Relaxed structures from a DFT study of Ni(CH3N(CH3)CH2C(CH3)O) adsorbed on Ni/Si-terminated NiSi(111)

They can include metastable forms and reference structures, such as a clean host or a free molecule. Learned potentials proposed many of the starting structures, and made any amorphous part.

A slab (C5H11NNi43OSi48), relaxed in rev-vdW-DF2 with the first 51 atoms held:
109
Lattice="12.2077 0 0 -3.6401 9.4845 0 0 0 25" pbc="T T F"
Si 10.925 0.632 6
Si 5.643 3.794 6
Si 0.36 6.955 6
Ni 10.224 2.833 6.214
Ni 4.942 5.995 6.214
Ni -0.341 9.156 6.214
Si 5.426 0.475 6.349
Si 0.144 3.637 6.349
Si 7.069 6.798 6.349
Si 1.746 1.488 6.425
Si 8.671 4.65 6.425
Si 3.389 7.811 6.425
Ni 3.874 2.291 6.56
Ni -1.409 5.453 6.56
Ni 5.516 8.614 6.56
Si 8.455 1.331 6.774
Si 3.172 4.492 6.774
Si -2.11 7.654 6.774
Ni 6.365 2.25 7.511
Ni 1.083 5.412 7.511
Ni 8.008 8.573 7.511
Ni -0.119 1.743 7.78
Ni 6.806 4.905 7.78
Ni 1.523 8.066 7.78
Si 9.998 2.662 8.517
Si 4.716 5.824 8.517
Si -0.567 8.985 8.517
Ni 2.372 1.702 8.731
Ni 9.297 4.863 8.731
Ni 4.015 8.025 8.731
Si 6.102 0.357 8.942
Si 4.499 2.505 8.866
Si 0.82 3.518 8.942
Si -0.783 5.667 8.866
Si 7.745 6.68 8.942
Si 6.142 8.828 8.866
Ni 8.229 1.16 9.077
Ni 2.947 4.321 9.077
Ni -2.336 7.483 9.077
Si 0.603 0.2 9.291
Si 7.528 3.361 9.291
Si 2.246 6.522 9.291
Ni 10.721 1.119 10.028
Ni 5.438 4.28 10.028
Ni 0.156 7.441 10.028
Ni 4.236 0.612 10.296
Ni -1.046 3.773 10.296
Ni 5.879 6.934 10.296
Si 2.147 1.531 11.033
Si 9.072 4.692 11.033
Si 3.789 7.854 11.033
Ni 1.44 3.724 11.249
Ni 8.34 6.888 11.236
Ni 6.729 0.558 11.251
Si 8.867 1.363 11.445
Si 3.575 4.543 11.381
Si -1.717 7.672 11.398
Si 5.169 2.366 11.451
Si -0.105 5.534 11.472
Si 6.804 8.717 11.452
Ni 0.376 0.023 11.576
Ni 7.311 3.162 11.583
Ni 2.027 6.335 11.576
Si -0.341 2.235 11.796
Si 6.593 5.368 11.824
Si 1.32 8.548 11.797
Ni -0.793 9.456 12.528
Ni 9.738 3.169 12.625
Ni 4.489 6.321 12.629
Ni 3.286 2.589 12.839
Ni -1.981 5.785 12.787
Ni 4.941 8.923 12.864
Si 6.553 0.234 13.643
Si 1.245 3.434 13.64
Si 8.181 6.649 13.572
Ni 5.727 2.461 13.67
Ni 0.45 5.667 13.701
Ni 7.391 8.858 13.671
Si 0.955 0.054 13.93
Si 4.252 4.356 13.855
Si 2.561 6.409 13.915
Si 9.517 1.197 14.049
Ni -0.497 1.866 13.98
Si 7.836 3.098 14.012
Si -1.069 7.552 14.009
Ni 1.12 8.182 13.993
Ni 6.38 5.027 14.106
Si 4.181 0.892 14.245
Si -1.105 4.11 14.343
Si 5.856 7.303 14.314
Ni 8.999 4.875 14.76
O 5.813 7.061 15.982
C 5.951 5.594 16.061
H 3.776 5.464 16.243
H 8.277 7.425 16.359
N 8.525 5.334 16.668
H -2.251 6.901 16.702
H 4.635 4.001 16.805
C 4.679 5.1 16.754
C 7.08 5.133 16.987
C 8.899 6.745 16.951
H 6.939 4.046 17.091
H 9.107 3.409 17.357
H 10.376 4.662 17.448
C 9.307 4.463 17.588
H 4.639 5.505 17.783
H 6.911 5.591 17.987
H 8.74 6.961 18.025
H 9.029 4.672 18.639

A slab (C5H11NNi43OSi48), relaxed in rev-vdW-DF2 with the first 51 atoms held:
109
Lattice="12.2077 0 0 -3.6401 9.4845 0 0 0 25" pbc="T T F"
Si 10.925 0.632 6
Si 5.643 3.794 6
Si 0.36 6.955 6
Ni 10.224 2.833 6.214
Ni 4.942 5.995 6.214
Ni -0.341 9.156 6.214
Si 5.426 0.475 6.349
Si 0.144 3.637 6.349
Si 7.069 6.798 6.349
Si 1.746 1.488 6.425
Si 8.671 4.65 6.425
Si 3.389 7.811 6.425
Ni 3.874 2.291 6.56
Ni -1.409 5.453 6.56
Ni 5.516 8.614 6.56
Si 8.455 1.331 6.774
Si 3.172 4.492 6.774
Si -2.11 7.654 6.774
Ni 6.365 2.25 7.511
Ni 1.083 5.412 7.511
Ni 8.008 8.573 7.511
Ni -0.119 1.743 7.78
Ni 6.806 4.905 7.78
Ni 1.523 8.066 7.78
Si 9.998 2.662 8.517
Si 4.716 5.824 8.517
Si -0.567 8.985 8.517
Ni 2.372 1.702 8.731
Ni 9.297 4.863 8.731
Ni 4.015 8.025 8.731
Si 6.102 0.357 8.942
Si 4.499 2.505 8.866
Si 0.82 3.518 8.942
Si -0.783 5.667 8.866
Si 7.745 6.68 8.942
Si 6.142 8.828 8.866
Ni 8.229 1.16 9.077
Ni 2.947 4.321 9.077
Ni -2.336 7.483 9.077
Si 0.603 0.2 9.291
Si 7.528 3.361 9.291
Si 2.246 6.522 9.291
Ni 10.721 1.119 10.028
Ni 5.438 4.28 10.028
Ni 0.156 7.441 10.028
Ni 4.236 0.612 10.296
Ni -1.046 3.773 10.296
Ni 5.879 6.934 10.296
Si 2.147 1.531 11.033
Si 9.072 4.692 11.033
Si 3.789 7.854 11.033
Ni 6.732 0.575 11.225
Ni 8.373 6.875 11.236
Ni 1.418 3.728 11.279
Si 8.86 1.375 11.392
Si 3.571 4.476 11.417
Si -0.108 5.548 11.448
Si -1.696 7.689 11.425
Si 5.203 2.364 11.547
Si 6.834 8.694 11.465
Ni 0.402 0.011 11.587
Ni 7.333 3.186 11.579
Ni 2.03 6.335 11.588
Si -0.321 2.222 11.765
Si 6.569 5.376 11.758
Si 1.351 8.565 11.787
Ni 4.461 6.282 12.519
Ni -0.765 9.472 12.582
Ni 9.717 3.144 12.655
Ni -1.998 5.757 12.81
Ni 4.934 8.892 12.798
Ni 3.31 2.603 12.882
Si 6.631 0.36 13.639
Si 8.099 6.501 13.558
Si 1.25 3.401 13.692
Ni 0.462 5.638 13.668
Ni 7.381 8.799 13.694
Ni 5.878 2.596 13.794
Si 9.549 1.137 13.857
Ni -0.487 1.825 13.93
Ni 6.299 5.092 13.937
Si 0.962 0.025 13.96
Si 2.585 6.363 13.956
Si -0.948 7.502 14.002
Ni 1.208 8.212 13.981
Si 4.165 4.397 14.054
Si 4.297 0.957 14.248
Si 8.039 3.679 14.187
Si 5.758 7.266 14.246
Si -1.131 4.112 14.255
Ni -2.874 7.527 15.064
O 10.394 4.138 15.793
C 8.982 3.953 15.984
H 9.14 1.795 16.313
H 7.322 5.247 16.499
C 8.765 2.693 16.827
C 8.373 5.129 16.811
N 8.989 6.491 16.797
H 7.694 2.543 17.036
H 7.086 7.427 16.968
H -1.208 5.852 17.064
C 8.036 7.381 17.517
C -1.94 6.494 17.56
H -1.557 7.522 17.61
H 8.461 8.391 17.583
H 9.308 2.792 17.783
H 8.364 4.819 17.878
H 7.853 6.997 18.539
H -2.12 6.124 18.589

A slab (C5H11NNi43OSi48), relaxed in rev-vdW-DF2 with the first 51 atoms held:
109
Lattice="12.2077 0 0 -3.6401 9.4845 0 0 0 25" pbc="T T F"
Si 10.925 0.632 6
Si 5.643 3.794 6
Si 0.36 6.955 6
Ni 10.224 2.833 6.214
Ni 4.942 5.995 6.214
Ni -0.341 9.156 6.214
Si 5.426 0.475 6.349
Si 0.144 3.637 6.349
Si 7.069 6.798 6.349
Si 1.746 1.488 6.425
Si 8.671 4.65 6.425
Si 3.389 7.811 6.425
Ni 3.874 2.291 6.56
Ni -1.409 5.453 6.56
Ni 5.516 8.614 6.56
Si 8.455 1.331 6.774
Si 3.172 4.492 6.774
Si -2.11 7.654 6.774
Ni 6.365 2.25 7.511
Ni 1.083 5.412 7.511
Ni 8.008 8.573 7.511
Ni -0.119 1.743 7.78
Ni 6.806 4.905 7.78
Ni 1.523 8.066 7.78
Si 9.998 2.662 8.517
Si 4.716 5.824 8.517
Si -0.567 8.985 8.517
Ni 2.372 1.702 8.731
Ni 9.297 4.863 8.731
Ni 4.015 8.025 8.731
Si 6.102 0.357 8.942
Si 4.499 2.505 8.866
Si 0.82 3.518 8.942
Si -0.783 5.667 8.866
Si 7.745 6.68 8.942
Si 6.142 8.828 8.866
Ni 8.229 1.16 9.077
Ni 2.947 4.321 9.077
Ni -2.336 7.483 9.077
Si 0.603 0.2 9.291
Si 7.528 3.361 9.291
Si 2.246 6.522 9.291
Ni 10.721 1.119 10.028
Ni 5.438 4.28 10.028
Ni 0.156 7.441 10.028
Ni 4.236 0.612 10.296
Ni -1.046 3.773 10.296
Ni 5.879 6.934 10.296
Si 2.147 1.531 11.033
Si 9.072 4.692 11.033
Si 3.789 7.854 11.033
Ni 6.736 0.567 11.193
Ni 1.457 3.734 11.204
Ni 8.357 6.885 11.267
Si 8.853 1.385 11.395
Si 5.184 2.377 11.45
Si 3.586 4.543 11.407
Si -1.705 7.649 11.413
Si 6.831 8.703 11.419
Si -0.084 5.533 11.496
Ni 0.409 0.013 11.576
Ni 7.313 3.191 11.597
Ni 2.046 6.352 11.613
Si -0.311 2.238 11.755
Si 6.58 5.397 11.807
Si 1.337 8.561 11.785
Ni -0.779 9.445 12.513
Ni 4.472 6.32 12.598
Ni 9.669 3.08 12.747
Ni 3.286 2.621 12.791
Ni -1.983 5.751 12.841
Ni 4.993 8.957 12.768
Si 6.558 0.41 13.528
Si 1.329 3.507 13.603
Ni 7.447 8.745 13.616
Ni 5.652 2.573 13.684
Ni 0.479 5.713 13.739
Si 8.167 6.501 13.672
Ni -0.319 1.82 13.908
Si 9.736 1.072 14.016
Si 4.16 4.402 14.029
Ni 6.377 5.02 13.99
Si -1.036 7.541 14.015
Ni 1.14 8.233 13.976
Si -2.653 9.416 13.972
Si 2.621 6.425 14.095
Si 4.155 0.939 14.201
Si 7.75 3.151 14.209
Si -1.009 4.051 14.199
Si 5.801 7.295 14.354
Ni 3.768 8.263 14.841
O 9.372 1.353 15.627
C 8.283 2.213 15.96
H 6.183 1.579 16.17
H 9.543 3.917 16.47
C 7.156 1.362 16.639
H 1.536 9.105 16.695
N 3.652 9.346 16.68
C 8.774 3.279 16.934
H 5.728 9.281 17.146
H 7.939 3.923 17.252
C 2.404 8.842 17.314
H 2.458 7.749 17.396
C 4.777 8.949 17.57
H 7.08 1.69 17.696
H 4.778 7.856 17.666
H 9.218 2.802 17.826
H 2.285 9.28 18.323
H 4.637 9.402 18.571

A slab (C5H11NNi43OSi48), relaxed in rev-vdW-DF2 with the first 51 atoms held:
109
Lattice="12.2077 0 0 -3.6401 9.4845 0 0 0 25" pbc="T T F"
Si 10.925 0.632 6
Si 5.643 3.794 6
Si 0.36 6.955 6
Ni 10.224 2.833 6.214
Ni 4.942 5.995 6.214
Ni -0.341 9.156 6.214
Si 5.426 0.475 6.349
Si 0.144 3.637 6.349
Si 7.069 6.798 6.349
Si 1.746 1.488 6.425
Si 8.671 4.65 6.425
Si 3.389 7.811 6.425
Ni 3.874 2.291 6.56
Ni -1.409 5.453 6.56
Ni 5.516 8.614 6.56
Si 8.455 1.331 6.774
Si 3.172 4.492 6.774
Si -2.11 7.654 6.774
Ni 6.365 2.25 7.511
Ni 1.083 5.412 7.511
Ni 8.008 8.573 7.511
Ni -0.119 1.743 7.78
Ni 6.806 4.905 7.78
Ni 1.523 8.066 7.78
Si 9.998 2.662 8.517
Si 4.716 5.824 8.517
Si -0.567 8.985 8.517
Ni 2.372 1.702 8.731
Ni 9.297 4.863 8.731
Ni 4.015 8.025 8.731
Si 6.102 0.357 8.942
Si 4.499 2.505 8.866
Si 0.82 3.518 8.942
Si -0.783 5.667 8.866
Si 7.745 6.68 8.942
Si 6.142 8.828 8.866
Ni 8.229 1.16 9.077
Ni 2.947 4.321 9.077
Ni -2.336 7.483 9.077
Si 0.603 0.2 9.291
Si 7.528 3.361 9.291
Si 2.246 6.522 9.291
Ni 10.721 1.119 10.028
Ni 5.438 4.28 10.028
Ni 0.156 7.441 10.028
Ni 4.236 0.612 10.296
Ni -1.046 3.773 10.296
Ni 5.879 6.934 10.296
Si 2.147 1.531 11.033
Si 9.072 4.692 11.033
Si 3.789 7.854 11.033
Ni 6.731 0.547 11.229
Ni 1.416 3.738 11.273
Si 3.546 4.537 11.349
Ni 8.361 6.904 11.258
Si 8.869 1.333 11.432
Si 5.207 2.369 11.424
Si -1.705 7.662 11.42
Si -0.098 5.541 11.51
Si 6.808 8.7 11.503
Ni 0.375 0.009 11.596
Ni 7.335 3.165 11.581
Ni 2.037 6.353 11.586
Si 6.651 5.392 11.734
Si -0.299 2.229 11.809
Si 1.293 8.552 11.791
Ni 9.796 3.13 12.552
Ni 4.451 6.308 12.591
Ni -0.822 9.448 12.559
Ni 3.326 2.561 12.7
Ni -1.98 5.772 12.866
Ni 4.897 8.912 12.877
Si 6.47 0.26 13.602
Ni 5.772 2.472 13.65
Si 1.348 3.462 13.735
Si 4.408 4.335 13.713
Ni 0.56 5.742 13.742
Si 8.19 6.615 13.678
Ni 7.327 8.797 13.768
Ni 6.565 4.955 13.889
Si 0.907 0.041 13.964
Si 9.526 1.199 14.026
Ni -0.488 1.871 14.004
Si 7.897 3.079 13.973
Si -1.094 7.554 14.049
Ni 1.042 8.287 13.976
Si 2.688 6.691 14.107
Si -1.001 4.106 14.193
Si 5.746 7.185 14.285
Si 4.047 1.041 14.362
Ni 3.189 3.165 15.06
O 5.045 6.816 15.791
C 3.606 6.753 15.923
H 3.535 8.923 16.061
H 5.559 4.579 16.59
C 3.188 8.05 16.633
H 2.095 8.127 16.741
N 3.482 4.177 16.78
H 2.003 5.667 16.791
C 3.102 5.629 16.873
H 5.158 2.945 17.191
C 4.888 4.007 17.238
H 1.551 3.526 17.393
H 3.661 8.089 17.63
C 2.593 3.449 17.729
H 2.887 2.391 17.754
H 3.368 5.931 17.908
H 4.985 4.373 18.278
H 2.684 3.875 18.747

A slab (C5H11NNi43OSi48), relaxed in rev-vdW-DF2 with the first 51 atoms held:
109
Lattice="12.2077 0 0 -3.6401 9.4845 0 0 0 25" pbc="T T F"
Si 10.925 0.632 6
Si 5.643 3.794 6
Si 0.36 6.955 6
Ni 10.224 2.833 6.214
Ni 4.942 5.995 6.214
Ni -0.341 9.156 6.214
Si 5.426 0.475 6.349
Si 0.144 3.637 6.349
Si 7.069 6.798 6.349
Si 1.746 1.488 6.425
Si 8.671 4.65 6.425
Si 3.389 7.811 6.425
Ni 3.874 2.291 6.56
Ni -1.409 5.453 6.56
Ni 5.516 8.614 6.56
Si 8.455 1.331 6.774
Si 3.172 4.492 6.774
Si -2.11 7.654 6.774
Ni 6.365 2.25 7.511
Ni 1.083 5.412 7.511
Ni 8.008 8.573 7.511
Ni -0.119 1.743 7.78
Ni 6.806 4.905 7.78
Ni 1.523 8.066 7.78
Si 9.998 2.662 8.517
Si 4.716 5.824 8.517
Si -0.567 8.985 8.517
Ni 2.372 1.702 8.731
Ni 9.297 4.863 8.731
Ni 4.015 8.025 8.731
Si 6.102 0.357 8.942
Si 4.499 2.505 8.866
Si 0.82 3.518 8.942
Si -0.783 5.667 8.866
Si 7.745 6.68 8.942
Si 6.142 8.828 8.866
Ni 8.229 1.16 9.077
Ni 2.947 4.321 9.077
Ni -2.336 7.483 9.077
Si 0.603 0.2 9.291
Si 7.528 3.361 9.291
Si 2.246 6.522 9.291
Ni 10.721 1.119 10.028
Ni 5.438 4.28 10.028
Ni 0.156 7.441 10.028
Ni 4.236 0.612 10.296
Ni -1.046 3.773 10.296
Ni 5.879 6.934 10.296
Si 2.147 1.531 11.033
Si 9.072 4.692 11.033
Si 3.789 7.854 11.033
Ni 6.737 0.563 11.213
Ni 8.379 6.888 11.21
Ni 1.4 3.731 11.312
Si 8.878 1.393 11.439
Si 3.565 4.478 11.413
Si -0.127 5.557 11.378
Si -1.704 7.691 11.426
Si 5.165 2.358 11.5
Ni 2.055 6.342 11.538
Si 6.82 8.697 11.499
Ni 7.295 3.176 11.58
Ni -3.249 9.482 11.56
Si -0.384 2.211 11.848
Si 6.63 5.395 11.772
Si 1.312 8.558 11.781
Ni 4.522 6.286 12.492
Ni 9.724 3.187 12.66
Ni -1.948 5.803 12.802
Ni 4.928 8.932 12.844
Ni -0.878 9.393 12.761
Ni 3.26 2.59 12.857
Ni 0.608 5.618 13.472
Si 6.541 0.317 13.591
Si 8.212 6.703 13.583
Ni 5.649 2.528 13.747
Si 1.213 3.373 13.683
Ni 7.358 8.905 13.755
Si 0.844 0.351 13.887
Ni 6.381 5.042 13.944
Si 2.668 6.409 13.889
Si 9.444 1.238 14.035
Si 7.764 3.107 13.98
Si 4.193 4.411 14.02
Ni 1.195 8.173 13.954
Ni -0.631 2.038 14.089
Si -0.873 7.248 14.229
Si 5.82 7.237 14.229
Si 4.201 0.883 14.308
Si -1.037 4.375 14.507
Ni 8.904 4.844 14.676
O -1.148 6.85 15.867
C -0.889 5.46 16.228
H 1.267 5.747 16.26
N 8.863 5.023 16.724
H 7.231 6.372 16.7
H 8.85 7.144 16.668
C 0.473 5.356 16.907
H 7.03 4.013 17.021
H 8.478 2.97 17.096
H 0.712 4.306 17.144
C 8.255 6.328 17.092
C 10.267 4.97 17.215
H 10.508 3.917 17.433
C 8.069 3.952 17.37
H 0.474 5.94 17.843
H -1.872 5.536 18.166
H 8.23 6.427 18.194
H 8.092 4.067 18.47
